Relaxed structures: Pnma Ni2Si(100) on Imm2 Cu2GeTe3(010)

4 cells of Ni2Si(100) on 4 of Cu2GeTe3(010), with [010] along [10-1]; the film is strained by +1.8% and −4.3% in the plane and +1.9% along its normal. The learned potential PET-MAD placed the film on the substrate, for up to three pairs of terminations. DFT then relaxed up to 6 Å on each side of the interface, with the rest of the substrate held and the rest of the film rigid, and the same atoms of each slab alone.

The interface (16 Cu, 8 Ge, 80 Ni, 40 Si and 24 Te atoms), relaxed in r2SCAN+rVV10:
168
Lattice="4.2799 5.8861 0 -12.8396 5.8861 0 0 0 38.4" pbc="T T F"
Te -6.427 4.366 7.375
Te -2.147 4.366 7.375
Te 2.133 4.366 7.375
Te -6.427 10.252 7.375
Cu -8.565 5.487 8.055
Cu -4.285 5.487 8.055
Cu -0.005 5.487 8.055
Cu -8.565 11.373 8.055
Ge -6.423 3.132 9.629
Ge -2.143 3.132 9.629
Ge 2.137 3.132 9.629
Ge -6.423 9.018 9.629
Te -0.003 1.495 9.675
Te -8.563 7.382 9.675
Te -4.283 7.382 9.675
Te -0.003 7.382 9.675
Cu 0.002 0.016 11.754
Te -6.418 4.535 11.83
Te -2.139 4.535 11.83
Te 2.141 4.535 11.83
Cu -8.558 5.902 11.754
Cu -4.278 5.902 11.754
Cu 0.002 5.902 11.754
Te -6.418 10.421 11.83
Cu -2.105 2.847 13.748
Te -8.52 7.503 13.739
Te -0.027 7.498 13.698
Te 0.055 1.552 13.828
Te -4.325 7.452 13.769
Cu -10.678 8.832 13.835
Cu -2.186 8.789 13.8
Cu -6.402 8.897 13.89
Ge -0.063 5.921 15.745
Te -2.267 4.336 15.838
Te -6.459 4.35 15.937
Te 2.207 4.484 15.91
Ge -8.51 6.054 15.887
Ge -4.334 6.099 16.024
Te -6.359 10.341 16.037
Ge 0.035 0.309 16.171
Te -8.263 7.868 17.838
Te -0.149 7.212 18.105
Te 0.357 2.312 18.227
Cu -2.642 4.09 18.323
Cu -6.742 4.031 18.423
Te -4.167 7.689 18.445
Cu 2.124 4.378 18.474
Cu -6.307 9.658 18.525
Ni -2.213 6.333 19.475
Ni -10.105 7.942 19.5
Ni -4.64 3.379 19.599
Ni -8.112 10.894 19.598
Ni -6.561 7.515 19.795
Ni -1.258 2.996 20.021
Ni -8.745 4.371 19.95
Ni 0.821 5.954 20.009
Ni -4.599 5.984 20.302
Si -10.457 5.858 20.437
Si -6.695 5.189 20.528
Ni 0.626 1.421 20.578
Ni -2.618 8.737 20.558
Si -8.396 8.854 20.642
Si -2.971 4.442 20.665
Si -1.454 0.758 20.822
Ni 2.718 4.415 20.767
Si -0.853 7.4 20.912
Si 0.695 3.706 20.97
Ni -8.456 6.608 21.172
Ni -6.402 9.621 21.216
Si -4.663 8.164 21.261
Ni -3.119 2.228 21.436
Ni -0.989 5.145 21.438
Ni -5.104 3.979 21.936
Ni -2.89 6.711 22.006
Ni -10.365 8.168 22.002
Ni -8.237 11.18 22.037
Ni -6.142 6.807 22.275
Ni -0.775 2.567 22.447
Ni -8.162 4.184 22.367
Ni 1.342 5.591 22.453
Ni -10.19 5.686 22.832
Ni -8.026 8.599 22.906
Ni -2.718 4.195 23.002
Ni -0.57 7.135 23.129
Si -2.282 8.626 23.224
Si -9.772 10.044 23.24
Si -4.427 5.64 23.325
Si -11.905 7.101 23.272
Si -5.995 9.342 23.447
Si -8.156 6.364 23.457
Si -2.787 1.946 23.631
Si -0.666 4.872 23.631
Ni -4.322 7.89 23.834
Ni 1.065 3.438 23.911
Ni 3.198 6.373 23.933
Ni -6.455 4.939 23.954
Ni -9.827 7.71 24.437
Ni -7.684 10.656 24.445
Ni -4.538 3.352 24.461
Ni -2.413 6.277 24.477
Ni -8.818 4.547 24.85
Ni -6.654 7.51 24.824
Ni -1.285 3.066 24.909
Ni 0.857 5.998 24.921
Ni 0.629 1.48 25.553
Ni 2.769 4.423 25.553
Ni -4.721 5.894 25.553
Ni -2.581 8.837 25.553
Si -2.992 4.445 25.776
Si -10.482 5.916 25.776
Si -0.852 7.388 25.776
Si -8.342 8.859 25.776
Si -1.388 0.765 26.148
Si 0.752 3.708 26.148
Si -6.738 5.18 26.148
Si -4.598 8.123 26.148
Ni -3.123 2.213 26.388
Ni -0.984 5.156 26.388
Ni -8.473 6.628 26.388
Ni -6.333 9.571 26.388
Ni -4.988 3.788 26.952
Ni -2.848 6.731 26.952
Ni -10.338 8.203 26.952
Ni -8.198 11.146 26.952
Ni -0.868 2.663 27.367
Ni -8.358 4.135 27.367
Ni 1.272 5.606 27.367
Ni -6.218 7.078 27.367
Ni -2.714 4.211 28.064
Ni -10.204 5.683 28.064
Ni -0.574 7.154 28.064
Ni -8.064 8.626 28.064
Si 0.903 1.267 28.189
Si 3.043 4.21 28.189
Si -4.447 5.681 28.189
Si -2.307 8.624 28.189
Ni -1.114 0.54 28.72
Si -2.86 2.009 28.71
Ni 1.026 3.483 28.72
Ni -6.464 4.955 28.72
Si -0.72 4.952 28.71
Si -8.21 6.423 28.71
Ni -4.324 7.898 28.72
Si -6.07 9.367 28.71
Ni -4.623 3.432 29.464
Ni -2.483 6.375 29.464
Ni -9.973 7.847 29.464
Ni -7.833 10.79 29.464
Ni -1.125 2.951 29.877
Ni -8.615 4.423 29.877
Ni 1.015 5.894 29.877
Ni -6.475 7.366 29.877
Ni 0.684 1.44 30.469
Ni 2.824 4.383 30.469
Ni -4.666 5.854 30.469
Ni -2.526 8.797 30.469
Si -2.939 4.387 30.63
Si -10.429 5.859 30.63
Si -0.799 7.33 30.63
Si -8.289 8.802 30.63
Si -1.346 0.73 31.022
Si 0.794 3.673 31.022
Si -6.696 5.145 31.022
Si -4.556 8.088 31.022
Ni -3.072 2.188 31.071
Ni -0.932 5.131 31.071
Ni -8.421 6.603 31.071
Ni -6.282 9.546 31.071

The strained slab of Pnma Ni2Si(100) alone (80 Ni and 40 Si atoms), relaxed in r2SCAN+rVV10:
120
Lattice="4.2799 5.8861 0 -12.8396 5.8861 0 0 0 25.6" pbc="T T F"
Ni -4.835 3.579 7.078
Ni -2.695 6.522 7.078
Ni -10.185 7.994 7.078
Ni -8.045 10.937 7.078
Ni -1.23 2.936 7.354
Ni -8.719 4.407 7.354
Ni 0.911 5.879 7.354
Ni -6.579 7.351 7.354
Si -1.355 0.691 7.879
Si 0.785 3.634 7.877
Si -2.933 4.377 7.868
Si -6.705 5.105 7.878
Si -10.422 5.848 7.868
Si -0.793 7.32 7.868
Si -4.565 8.048 7.878
Si -8.283 8.791 7.868
Ni 0.657 1.411 8.2
Ni 2.797 4.354 8.2
Ni -4.693 5.825 8.2
Ni -2.553 8.769 8.2
Ni -3.097 2.17 8.608
Ni -0.957 5.113 8.608
Ni -8.447 6.585 8.607
Ni -6.307 9.528 8.608
Ni -4.962 3.755 9.464
Ni -2.822 6.698 9.464
Ni -10.311 8.169 9.464
Ni -8.172 11.113 9.464
Ni -0.738 2.632 9.808
Ni -8.227 4.104 9.808
Ni 1.402 5.576 9.808
Ni -6.088 7.047 9.808
Ni -2.674 4.191 10.248
Ni -10.164 5.663 10.248
Ni -0.534 7.135 10.248
Ni -8.024 8.606 10.248
Si -4.413 5.645 10.64
Si -11.903 7.116 10.64
Si -2.273 8.588 10.64
Si -9.763 10.059 10.64
Si -2.76 1.939 10.847
Si -0.62 4.882 10.846
Si -8.11 6.354 10.846
Si -5.97 9.297 10.846
Ni -1.063 0.505 11.321
Ni 1.077 3.448 11.321
Ni -6.413 4.92 11.321
Ni -4.273 7.863 11.321
Ni -4.455 3.289 11.85
Ni -2.315 6.232 11.85
Ni -9.805 7.704 11.85
Ni -7.665 10.647 11.85
Ni -1.297 3.085 12.256
Ni -8.787 4.556 12.256
Ni 0.843 6.028 12.256
Ni -6.647 7.499 12.256
Ni 0.648 1.479 12.94
Ni 2.788 4.422 12.94
Ni -4.702 5.894 12.94
Ni -2.562 8.837 12.94
Si -2.974 4.444 13.164
Si -10.463 5.916 13.164
Si -0.834 7.387 13.164
Si -8.324 8.859 13.164
Si -1.37 0.765 13.535
Si 0.77 3.708 13.535
Si -6.72 5.179 13.535
Si -4.58 8.122 13.535
Ni -3.105 2.213 13.775
Ni -0.965 5.156 13.775
Ni -8.455 6.627 13.775
Ni -6.315 9.57 13.775
Ni -4.97 3.787 14.339
Ni -2.83 6.73 14.339
Ni -10.319 8.202 14.339
Ni -8.18 11.145 14.339
Ni -0.849 2.662 14.755
Ni -8.339 4.134 14.755
Ni 1.29 5.606 14.755
Ni -6.199 7.077 14.755
Ni -2.696 4.211 15.451
Ni -10.185 5.682 15.451
Ni -0.556 7.154 15.451
Ni -8.045 8.625 15.451
Si 0.921 1.266 15.576
Si 3.061 4.209 15.576
Si -4.429 5.681 15.576
Si -2.289 8.624 15.576
Ni -1.096 0.539 16.107
Si -2.841 2.008 16.097
Ni 1.044 3.483 16.107
Ni -6.445 4.954 16.107
Si -0.701 4.951 16.097
Si -8.191 6.423 16.097
Ni -4.306 7.897 16.107
Si -6.051 9.366 16.097
Ni -4.605 3.432 16.851
Ni -2.465 6.375 16.851
Ni -9.954 7.846 16.851
Ni -7.814 10.789 16.851
Ni -1.107 2.951 17.264
Ni -8.597 4.422 17.264
Ni 1.033 5.894 17.264
Ni -6.457 7.365 17.264
Ni 0.703 1.439 17.857
Ni 2.843 4.382 17.857
Ni -4.647 5.854 17.857
Ni -2.507 8.797 17.857
Si -2.921 4.387 18.017
Si -10.41 5.858 18.017
Si -0.781 7.33 18.017
Si -8.27 8.801 18.017
Si -1.328 0.73 18.409
Si 0.812 3.673 18.409
Si -6.678 5.144 18.409
Si -4.538 8.087 18.409
Ni -3.053 2.188 18.458
Ni -0.913 5.131 18.458
Ni -8.403 6.602 18.458
Ni -6.263 9.545 18.458

The interface (16 Cu, 8 Ge, 80 Ni, 40 Si and 24 Te atoms), relaxed in r2SCAN+rVV10:
168
Lattice="4.2799 5.8861 0 -12.8396 5.8861 0 0 0 38.4" pbc="T T F"
Te -6.427 4.366 7.155
Te -2.147 4.366 7.155
Te 2.133 4.366 7.155
Te -6.427 10.252 7.155
Cu -8.565 5.487 7.835
Cu -4.285 5.487 7.835
Cu -0.005 5.487 7.835
Cu -8.565 11.373 7.835
Ge -6.423 3.132 9.409
Ge -2.143 3.132 9.409
Ge 2.137 3.132 9.409
Ge -6.423 9.018 9.409
Te -0.003 1.495 9.455
Te -8.563 7.382 9.455
Te -4.283 7.382 9.455
Te -0.003 7.382 9.455
Cu 0.002 0.016 11.534
Cu -8.558 5.902 11.534
Cu -4.278 5.902 11.534
Cu 0.002 5.902 11.534
Te -6.418 4.535 11.61
Te -2.139 4.535 11.61
Te 2.141 4.535 11.61
Te -6.418 10.421 11.61
Te 0.018 1.566 13.549
Cu -2.15 2.849 13.524
Te -8.505 7.455 13.536
Te -4.314 7.515 13.517
Te -0.069 7.502 13.476
Cu -10.663 8.777 13.566
Cu -6.466 3.018 13.691
Cu -6.424 8.915 13.695
Ge -0.103 5.918 15.511
Te -2.328 4.386 15.575
Te 2.125 4.372 15.64
Ge -0.036 0.149 15.736
Ge -8.457 5.998 15.697
Ge -4.383 6.116 15.726
Te -6.401 4.304 15.904
Te -6.378 10.307 15.872
Te 0.043 1.974 17.712
Te 0.426 7.216 17.735
Te -8.566 7.821 17.657
Cu -2.742 3.713 17.947
Cu 1.797 3.855 18.123
Te -4.427 7.595 18.166
Cu -6.671 9.553 18.369
Cu -5.058 3.385 18.925
Ni -6.762 7.191 19.434
Ni -1.4 2.636 19.641
Ni 0.779 5.654 19.615
Ni -4.62 9.892 19.581
Ni -4.749 5.694 19.901
Ni 0.555 1.073 19.987
Si -6.838 4.83 20.126
Si -10.605 5.478 20.133
Ni -2.742 8.357 20.089
Si -3.108 4.123 20.227
Ni 2.707 4.097 20.314
Si -0.992 6.975 20.321
Si -8.526 8.455 20.345
Si 0.649 3.381 20.373
Si 2.768 6.328 20.528
Ni -8.564 6.202 20.85
Si -4.738 7.78 20.946
Ni -6.505 9.204 20.94
Ni -3.264 1.874 21.016
Ni -1.072 4.76 20.969
Ni -5.204 3.575 21.435
Ni -2.951 6.3 21.544
Ni -10.48 7.798 21.502
Ni -8.277 10.863 21.529
Ni -6.261 6.441 21.894
Ni -0.813 2.233 21.99
Ni -8.253 3.808 21.961
Ni 1.234 5.198 22.024
Ni -2.8 3.811 22.541
Ni -10.273 5.3 22.499
Ni -0.661 6.758 22.619
Ni -8.122 8.195 22.589
Si -11.986 6.746 22.843
Si -2.363 8.229 22.772
Si -9.851 9.683 22.751
Si -4.508 5.244 22.854
Si -8.244 5.973 23.122
Si -6.091 8.96 23.141
Si -2.878 1.574 23.187
Si -0.759 4.506 23.178
Ni 3.106 6.009 23.449
Ni -4.394 7.49 23.388
Ni 0.991 3.086 23.461
Ni -6.518 4.537 23.5
Ni -4.617 2.959 24.003
Ni -2.486 5.899 24.028
Ni -9.952 7.358 24.015
Ni -7.814 10.311 24.008
Ni -8.854 4.148 24.445
Ni -6.697 7.098 24.427
Ni -1.345 2.677 24.456
Ni 0.792 5.614 24.472
Ni 0.558 1.089 25.101
Ni 2.698 4.032 25.101
Ni -4.792 5.504 25.101
Ni -2.652 8.447 25.101
Si -3.063 4.054 25.324
Si -10.553 5.525 25.324
Si -0.924 6.997 25.324
Si -8.413 8.469 25.324
Si 0.68 3.318 25.695
Si -6.809 4.789 25.695
Si 2.82 6.261 25.695
Si -4.67 7.732 25.695
Ni -3.187 1.827 25.917
Ni -1.047 4.77 25.917
Ni -8.537 6.242 25.917
Ni -6.397 9.185 25.917
Ni -5.068 3.394 26.503
Ni -2.928 6.337 26.503
Ni -10.418 7.808 26.503
Ni -8.278 10.751 26.503
Ni -0.929 2.262 26.946
Ni 1.211 5.205 26.946
Ni -6.279 6.677 26.946
Ni -4.139 9.62 26.946
Ni -2.787 3.836 27.563
Ni -10.277 5.308 27.563
Ni -0.647 6.779 27.563
Ni -8.137 8.251 27.563
Si -4.525 5.282 27.736
Si -12.015 6.753 27.736
Si -2.385 8.225 27.736
Si -9.875 9.696 27.736
Si -2.937 1.64 28.244
Si -0.797 4.583 28.244
Si -8.286 6.055 28.244
Si -6.146 8.998 28.244
Ni 0.927 3.098 28.339
Ni -6.563 4.57 28.339
Ni 3.067 6.041 28.339
Ni -4.423 7.513 28.339
Ni -4.665 3.028 28.964
Ni -2.525 5.971 28.964
Ni -10.015 7.443 28.964
Ni -7.875 10.386 28.964
Ni -1.319 2.694 29.459
Ni -8.809 4.165 29.459
Ni 0.821 5.637 29.459
Ni -6.669 7.108 29.459
Ni 0.497 1.109 29.966
Ni 2.637 4.052 29.966
Ni -4.853 5.523 29.966
Ni -2.713 8.466 29.966
Si -3.153 4.146 30.61
Si -10.643 5.618 30.61
Si -1.013 7.089 30.61
Si -8.503 8.561 30.61
Ni -3.212 1.891 30.689
Si 0.616 3.343 30.657
Si -6.874 4.815 30.657
Ni -1.072 4.834 30.689
Ni -8.562 6.306 30.689
Si 2.756 6.286 30.657
Si -4.734 7.758 30.657
Ni -6.422 9.249 30.689
Ni -5.172 3.435 31.308
Ni -3.032 6.378 31.308
Ni -10.522 7.85 31.308
Ni -8.382 10.793 31.308

The strained slab of Pnma Ni2Si(100) alone (80 Ni and 40 Si atoms), relaxed in r2SCAN+rVV10:
120
Lattice="4.2799 5.8861 0 -12.8396 5.8861 0 0 0 25.6" pbc="T T F"
Ni -1.416 2.654 6.927
Ni -8.905 4.126 6.928
Ni 0.724 5.597 6.927
Ni -6.766 7.069 6.928
Si 0.609 3.374 7.525
Si -6.881 4.846 7.526
Si 2.748 6.317 7.524
Si -4.741 7.789 7.526
Ni 0.557 1.108 7.602
Si -3.108 4.008 7.577
Ni 2.697 4.051 7.602
Si -10.598 5.48 7.577
Ni -4.793 5.523 7.602
Si -0.968 6.951 7.577
Si -8.458 8.423 7.577
Ni -2.653 8.466 7.602
Ni -3.237 1.806 8.257
Ni -1.097 4.749 8.257
Ni -8.587 6.221 8.257
Ni -6.447 9.164 8.257
Ni -5.048 3.405 8.819
Ni -2.908 6.348 8.819
Ni -10.398 7.819 8.819
Ni -8.258 10.762 8.82
Ni -0.865 2.251 9.307
Ni 1.275 5.194 9.307
Ni -6.215 6.665 9.307
Ni -4.075 9.608 9.307
Ni -2.788 3.802 9.895
Ni -10.278 5.274 9.895
Ni -0.648 6.745 9.895
Ni -8.138 8.216 9.895
Si -4.516 5.282 10.053
Si -12.006 6.753 10.052
Si -2.376 8.225 10.053
Si -9.866 9.697 10.052
Si -2.863 1.549 10.453
Si -0.724 4.492 10.453
Si -8.213 5.963 10.453
Si -6.073 8.906 10.453
Ni 0.994 3.056 10.755
Ni -6.496 4.527 10.755
Ni 3.134 5.999 10.755
Ni -4.356 7.47 10.755
Ni -4.61 2.932 11.329
Ni -2.471 5.875 11.329
Ni -9.96 7.347 11.329
Ni -7.82 10.29 11.329
Ni -1.337 2.66 11.772
Ni -8.827 4.131 11.772
Ni 0.803 5.603 11.772
Ni -6.687 7.074 11.772
Ni 0.573 1.064 12.396
Ni 2.713 4.007 12.396
Ni -4.777 5.478 12.396
Ni -2.637 8.421 12.396
Si -3.049 4.028 12.62
Si -10.538 5.5 12.62
Si -0.909 6.972 12.62
Si -8.399 8.443 12.62
Si 0.695 3.292 12.991
Si -6.795 4.764 12.991
Si 2.835 6.235 12.991
Si -4.655 7.707 12.991
Ni -3.172 1.801 13.213
Ni -1.032 4.745 13.213
Ni -8.522 6.216 13.213
Ni -6.382 9.159 13.213
Ni -5.053 3.368 13.799
Ni -2.913 6.311 13.799
Ni -10.403 7.783 13.799
Ni -8.263 10.726 13.799
Ni -0.914 2.237 14.242
Ni 1.226 5.18 14.242
Ni -6.264 6.652 14.242
Ni -4.124 9.595 14.242
Ni -2.772 3.811 14.858
Ni -10.262 5.282 14.858
Ni -0.632 6.754 14.858
Ni -8.122 8.225 14.858
Si -4.51 5.256 15.032
Si -12 6.728 15.032
Si -2.37 8.199 15.032
Si -9.86 9.671 15.032
Si -2.922 1.615 15.54
Si -0.782 4.558 15.54
Si -8.271 6.029 15.54
Si -6.132 8.972 15.54
Ni 0.942 3.073 15.635
Ni -6.548 4.544 15.635
Ni 3.082 6.016 15.635
Ni -4.408 7.487 15.635
Ni -4.65 3.003 16.26
Ni -2.51 5.946 16.26
Ni -10 7.417 16.26
Ni -7.86 10.36 16.26
Ni -1.304 2.668 16.755
Ni -8.794 4.14 16.755
Ni 0.836 5.611 16.755
Ni -6.654 7.083 16.755
Ni 0.512 1.083 17.262
Ni 2.652 4.026 17.262
Ni -4.838 5.498 17.262
Ni -2.698 8.441 17.262
Si -3.138 4.121 17.906
Si -10.628 5.592 17.906
Si -0.998 7.064 17.906
Si -8.488 8.535 17.906
Ni -3.197 1.865 17.985
Si 0.631 3.318 17.953
Si -6.859 4.789 17.953
Ni -1.058 4.809 17.985
Ni -8.547 6.28 17.985
Si 2.771 6.261 17.953
Si -4.719 7.732 17.953
Ni -6.407 9.223 17.985
Ni -5.157 3.409 18.604
Ni -3.017 6.353 18.604
Ni -10.507 7.824 18.604
Ni -8.367 10.767 18.604

The interface (16 Cu, 8 Ge, 80 Ni, 40 Si and 24 Te atoms), relaxed in r2SCAN+rVV10:
168
Lattice="4.2799 5.8861 0 -12.8396 5.8861 0 0 0 38.4" pbc="T T F"
Te -6.427 4.366 7.221
Te -2.147 4.366 7.221
Te 2.133 4.366 7.221
Te -6.427 10.252 7.221
Cu -8.565 5.487 7.901
Cu -4.285 5.487 7.901
Cu -0.005 5.487 7.901
Cu -8.565 11.373 7.901
Te -0.003 1.495 9.521
Ge -6.423 3.132 9.475
Ge -2.143 3.132 9.475
Ge 2.137 3.132 9.475
Te -8.563 7.382 9.521
Te -4.283 7.382 9.521
Te -0.003 7.382 9.521
Ge -6.423 9.018 9.475
Cu 0.002 0.016 11.6
Cu -8.558 5.902 11.6
Cu -4.278 5.902 11.6
Cu 0.002 5.902 11.6
Te -6.418 4.535 11.676
Te -2.139 4.535 11.676
Te 2.141 4.535 11.676
Te -6.418 10.421 11.676
Te 0.01 1.656 13.505
Te 0.058 7.446 13.613
Te -8.613 7.463 13.585
Te -4.257 7.532 13.554
Cu -6.453 8.781 13.647
Cu -6.349 2.935 13.683
Cu -2.138 3.002 13.705
Cu 2.137 3.033 13.762
Ge -0.135 0.143 15.572
Ge -8.621 5.807 15.59
Ge -4.212 6.067 15.691
Te -6.337 4.372 15.807
Te -2.154 4.399 15.835
Ge 0.017 5.991 15.79
Te -6.635 10.223 15.764
Te 2.166 4.346 15.97
Te 0.093 2.04 17.354
Te -4.021 2.029 17.795
Te -8.3 7.228 17.783
Te -4.585 7.624 17.884
Cu -6.882 9.536 18.194
Cu -5.769 3.936 18.361
Cu -10.576 7.79 18.714
Cu -1.773 2.883 19.047
Ni -5.189 5.897 19.714
Ni 0.125 1.302 19.774
Si -3.545 4.377 19.836
Si -11.032 5.569 19.75
Si -1.395 7.197 19.82
Ni -3.135 8.634 19.773
Ni 2.221 4.323 19.868
Si -7.25 5.037 19.973
Si -8.853 8.897 19.969
Si 0.22 3.586 20.243
Ni -8.983 6.5 20.276
Ni -1.505 5.02 20.409
Si 2.418 6.483 20.41
Ni -3.619 2.056 20.461
Si -5.077 7.973 20.607
Ni -6.809 9.372 20.569
Ni -5.517 3.674 21.021
Ni -8.675 10.997 21.129
Ni -3.303 6.528 21.183
Ni -10.845 8.072 21.153
Ni -8.785 4.117 21.468
Ni 0.736 5.477 21.525
Ni -6.76 6.828 21.503
Ni -1.338 2.544 21.562
Ni -3.278 4.102 22.142
Ni -10.734 5.602 22.077
Ni -1.105 7.089 22.128
Ni -8.583 8.533 22.203
Si 2.498 4.097 22.343
Si -4.998 5.546 22.333
Si -2.852 8.526 22.306
Si 0.366 1.142 22.354
Si -8.719 6.297 22.628
Si -3.369 1.887 22.726
Si -1.254 4.846 22.689
Si -6.561 9.267 22.797
Ni 0.488 3.378 22.983
Ni -6.994 4.832 23.005
Ni 2.618 6.304 22.982
Ni -4.853 7.771 22.984
Ni -5.107 3.268 23.593
Ni -2.94 6.208 23.621
Ni -10.439 7.659 23.595
Ni -8.3 10.653 23.605
Ni -1.826 3.001 24.026
Ni -9.309 4.496 24.02
Ni 0.303 5.928 24.024
Ni -7.183 7.386 24.022
Ni 0.075 1.402 24.625
Ni 2.22 4.337 24.628
Ni -5.268 5.811 24.628
Ni -3.137 8.757 24.614
Si -3.556 4.363 24.87
Si -11.043 5.844 24.887
Si -1.415 7.316 24.877
Si -8.898 8.775 24.861
Si 0.2 3.63 25.251
Si -7.289 5.101 25.251
Si 2.34 6.573 25.251
Si -5.149 8.044 25.251
Ni -3.667 2.139 25.473
Ni -1.527 5.082 25.473
Ni -9.017 6.554 25.473
Ni -6.877 9.497 25.473
Ni -5.561 3.687 26.105
Ni -3.421 6.63 26.105
Ni -10.911 8.102 26.105
Ni -8.771 11.045 26.105
Ni -1.345 2.529 26.51
Ni 0.795 5.472 26.51
Ni -6.695 6.944 26.51
Ni -4.555 9.887 26.51
Ni -3.259 4.114 27.104
Ni -10.749 5.585 27.104
Ni -1.119 7.057 27.104
Ni -8.609 8.528 27.104
Si 0.376 1.144 27.424
Si 2.516 4.087 27.424
Si -4.974 5.558 27.424
Si -2.834 8.502 27.424
Si -3.4 1.901 27.76
Si -1.26 4.844 27.76
Si -8.75 6.316 27.76
Si -6.61 9.259 27.76
Ni 0.485 3.38 28.023
Ni -7.005 4.852 28.023
Ni 2.625 6.323 28.023
Ni -4.865 7.795 28.023
Ni -5.102 3.291 28.574
Ni -2.962 6.234 28.574
Ni -10.452 7.706 28.574
Ni -8.312 10.649 28.574
Ni -1.763 2.918 28.909
Ni -9.253 4.389 28.909
Ni 0.377 5.861 28.909
Ni -7.113 7.332 28.909
Ni 0.081 1.341 29.682
Ni 2.221 4.284 29.682
Ni -5.268 5.755 29.682
Ni -3.128 8.699 29.682
Ni -3.659 2.076 30.192
Ni -1.519 5.019 30.192
Ni -9.009 6.49 30.192
Ni -6.869 9.433 30.192
Si 0.237 3.562 30.389
Si -3.557 4.308 30.351
Si -7.253 5.034 30.389
Si -11.047 5.78 30.351
Si 2.377 6.505 30.389
Si -1.417 7.251 30.351
Si -5.113 7.977 30.389
Si -8.907 8.723 30.351
Ni -5.562 3.6 30.988
Ni -3.422 6.543 30.988
Ni -10.912 8.014 30.988
Ni -8.772 10.957 30.988
Ni -1.607 2.721 31.257
Ni -9.096 4.192 31.257
Ni 0.533 5.664 31.257
Ni -6.957 7.135 31.257

The strained slab of Pnma Ni2Si(100) alone (80 Ni and 40 Si atoms), relaxed in r2SCAN+rVV10:
120
Lattice="4.2799 5.8861 0 -12.8396 5.8861 0 0 0 25.6" pbc="T T F"
Ni 0.167 1.326 7.14
Si -3.432 4.25 7.125
Ni 2.307 4.269 7.14
Si -10.922 5.722 7.125
Ni -5.183 5.741 7.14
Si -1.292 7.193 7.124
Si -8.782 8.665 7.125
Ni -3.043 8.684 7.14
Si 0.287 3.542 7.566
Si -7.203 5.014 7.566
Si 2.427 6.485 7.566
Si -5.063 7.957 7.566
Ni -3.578 2.058 7.695
Ni -1.438 5.001 7.695
Ni -8.927 6.473 7.695
Ni -6.787 9.416 7.695
Ni -5.391 3.586 8.274
Ni -3.251 6.529 8.273
Ni -10.741 8 8.274
Ni -8.601 10.943 8.273
Ni -1.39 2.577 8.716
Ni 0.75 5.52 8.716
Ni -6.74 6.991 8.716
Ni -4.6 9.934 8.716
Ni -3.25 4.131 9.439
Ni -10.739 5.602 9.439
Ni -1.11 7.074 9.439
Ni -8.6 8.545 9.439
Si 0.36 1.163 9.51
Si 2.499 4.106 9.51
Si -4.99 5.578 9.51
Si -2.85 8.521 9.51
Si -3.36 1.898 9.959
Si -1.22 4.841 9.959
Si -8.71 6.313 9.959
Si -6.57 9.256 9.959
Ni 0.501 3.369 10.156
Ni -6.989 4.841 10.155
Ni 2.64 6.312 10.156
Ni -4.849 7.784 10.156
Ni -5.119 3.285 10.812
Ni -2.979 6.228 10.812
Ni -10.468 7.7 10.812
Ni -8.329 10.643 10.812
Ni -1.811 2.989 11.245
Ni -9.3 4.461 11.245
Ni 0.329 5.932 11.245
Ni -7.161 7.404 11.245
Ni 0.083 1.39 11.81
Ni 2.223 4.333 11.81
Ni -5.267 5.805 11.81
Ni -3.127 8.748 11.81
Si -3.544 4.36 12.066
Si -11.034 5.831 12.066
Si -1.404 7.303 12.066
Si -8.894 8.774 12.066
Si 0.211 3.621 12.452
Si -7.278 5.092 12.452
Si 2.351 6.564 12.452
Si -5.138 8.035 12.452
Ni -3.656 2.13 12.674
Ni -1.516 5.073 12.674
Ni -9.006 6.545 12.674
Ni -6.866 9.488 12.674
Ni -5.55 3.678 13.306
Ni -3.41 6.621 13.306
Ni -10.9 8.093 13.306
Ni -8.76 11.036 13.306
Ni -1.334 2.52 13.711
Ni 0.806 5.463 13.711
Ni -6.684 6.935 13.711
Ni -4.544 9.878 13.711
Ni -3.248 4.105 14.305
Ni -10.738 5.577 14.305
Ni -1.108 7.048 14.305
Ni -8.598 8.52 14.305
Si 0.387 1.135 14.625
Si 2.527 4.078 14.625
Si -4.963 5.55 14.625
Si -2.823 8.493 14.625
Si -3.389 1.892 14.961
Si -1.25 4.835 14.961
Si -8.739 6.307 14.961
Si -6.599 9.25 14.961
Ni 0.496 3.371 15.224
Ni -6.994 4.843 15.224
Ni 2.636 6.314 15.224
Ni -4.854 7.786 15.224
Ni -5.091 3.283 15.775
Ni -2.951 6.226 15.775
Ni -10.441 7.697 15.775
Ni -8.301 10.64 15.775
Ni -1.752 2.909 16.11
Ni -9.242 4.38 16.11
Ni 0.388 5.852 16.11
Ni -7.102 7.323 16.11
Ni 0.092 1.332 16.883
Ni 2.232 4.275 16.883
Ni -5.257 5.747 16.883
Ni -3.118 8.69 16.883
Ni -3.648 2.067 17.393
Ni -1.508 5.01 17.393
Ni -8.998 6.481 17.393
Ni -6.858 9.424 17.393
Si 0.248 3.553 17.59
Si -3.546 4.299 17.551
Si -7.242 5.025 17.59
Si -11.036 5.771 17.551
Si 2.388 6.496 17.59
Si -1.406 7.242 17.551
Si -5.102 7.968 17.59
Si -8.896 8.714 17.551
Ni -5.551 3.591 18.189
Ni -3.411 6.534 18.189
Ni -10.901 8.005 18.189
Ni -8.761 10.948 18.189
Ni -1.596 2.712 18.458
Ni -9.085 4.183 18.458
Ni 0.544 5.655 18.458
Ni -6.946 7.126 18.458
